Crystal record: Be3HgS2Se2 (Fmm2)

This crystal was derived from Be2SSe (P-4m2; itself a constructed crystal) by replacing 25% of the Be by Hg in an ordered pattern.

Our DFT code relaxed the cell in r2SCAN, with our DFT code's soft PAW datasets, plane waves to 500 eV, Gaussian smearing of 0.02 eV. That geometry also served for G0W0@HSE06 (VASP). A copy was also relaxed with PBEsol (our DFT code).

Computing times, on virtual CPUs of a shared AMD EPYC server
Method | k-points | One run
r2SCAN (our DFT code) | 5×5×5 | 47 s on 1 CPU
r2SCAN (VASP) | 5×5×5 | not given
PBEsol (our DFT code) | 5×5×5 | 30 s on 1 CPU
r2SCAN+D3(BJ) (VASP) | 5×5×5 | not given
B3PW91 (VASP) | 3×3×3 | not given
HSE06 (our DFT code) | 3×3×3 | 57 s on 1 CPU
HSE06 (VASP) | 3×3×3 | not given
G0W0@HSE06 (VASP) | 3×3×3 | not given
evGW0@PBEsol (VASP) | 3×3×3 | not given
G0W0+BSE (VASP) | 6×6×6 | not given
One run is the wall time to compute the 8-atom cell from scratch, at fixed geometry with those k-points, plus any analysis of its bands, orbitals and charges, which differs between methods. Semilocal runs correct the energies, forces and stresses of B3PW91 (VASP), HSE06 (our DFT code) and HSE06 (VASP) for a coarse k-mesh, and a single run's time leaves them out. The time of a method with +BSE in its name includes its semilocal bands and screening, but not the run whose gap it borrows.

The G0W0@HSE06 gap is rough, as its basis and k-mesh aren't fully converged. Spin-orbit coupling is left out of the properties listed below, though the crystal holds Hg.

The crystal is orthorhombic (Fmm2). Its primitive cell in JSON:
{"lattice_angstrom": [[-3.7543, 3.7411, 0.0], [-3.7543, -3.7411, 0.0], [3.7543, 0.0, 5.1989]], "species": ["Hg", "Be", "Be", "Be", "S", "S", "Se", "Se"], "fractional": [[0.3797, 0.8797, 0.2594], [0.884, 0.384, 0.268], [0.1184, 0.1184, 0.7368], [0.6184, 0.6184, 0.7368], [0.2311, 0.7311, 0.5256], [0.7945, 0.2945, 0.5256], [0.9557, 0.0182, 0.9739], [0.5182, 0.4557, 0.9739]]}

Band gap (eV): r2SCAN gives 2.29, G0W0@HSE06 gives 3.40, PBEsol gives 1.87
Volume per atom (Å³): r2SCAN gives 18.26, PBEsol gives 17.85
Mean static permittivity: PBEsol gives 10.4
Bulk modulus (GPa): PBEsol gives 78

In r2SCAN the gap is direct in this ordered cell; the valence edge is mainly Se p. The self-consistent evGW0@PBEsol in the program VASP gives a band gap of 3.05 eV. Excitons were added by the Bethe-Salpeter equation (G0W0+BSE, in VASP), on r2SCAN bands moved rigidly to the gap of G0W0@HSE06. The equation's k-mesh and limited bands can put its refractive index 5% off, or 10% near the absorption edge. Too narrow a borrowed gap puts the excitons too low by as much, and an index too high. In G0W0+BSE, the mean refractive index at 589 nm is 2.65.

At 0 K, r2SCAN finds no imaginary vibration at the zone centre. Its r2SCAN energy of mixing from Be2SSe and Hg2SSe in the P-4m2 structure is +59 meV/atom.